Relaxed crystal structures

La6FeTl2 (C2/m), relaxed in r2SCAN:
{"group": "C2/m", "cell": {"a": 12.958, "b": 7.326, "c": 7.389, "beta": 125.62}, "sites": [["La", "4i", 0.2662, 0, 0.228], ["La", "8j", 0.0175, 0.2416, 0.258], ["Fe", "2a", 0, 0, 0], ["Tl", "4i", 0.2501, 0, 0.7531]]}

Nb4FeP (P4/mcc), relaxed in r2SCAN:
{"group": "P4/mcc", "cell": {"a": 6.168, "c": 4.992}, "sites": [["Nb", "8m", 0.1622, 0.3378, 0], ["Fe", "2a", 0, 0, 0.25], ["P", "2c", 0.5, 0.5, 0.25]]}

Nb4FeP (P4/mcc), relaxed in PBEsol:
{"group": "P4/mcc", "cell": {"a": 6.043, "c": 5.042}, "sites": [["Nb", "8m", 0.1584, 0.3333, 0], ["Fe", "2a", 0, 0, 0.25], ["P", "2c", 0.5, 0.5, 0.25]]}

Nb4FeP (P4/nbm), relaxed in r2SCAN:
{"group": "P4/nbm", "origin": 1, "cell": {"a": 6.132, "c": 5.027}, "sites": [["Nb", "8m", 0.1618, 0.6618, 0.2495], ["Fe", "2a", 0, 0, 0], ["P", "2b", 0, 0, 0.5]]}

Nb4FeP (I422), relaxed in r2SCAN:
{"group": "I422", "cell": {"a": 6.13, "c": 5.046}, "sites": [["Nb", "8j", 0.1627, 0.6627, 0.25], ["Fe", "2a", 0, 0, 0], ["P", "2b", 0, 0, 0.5]]}
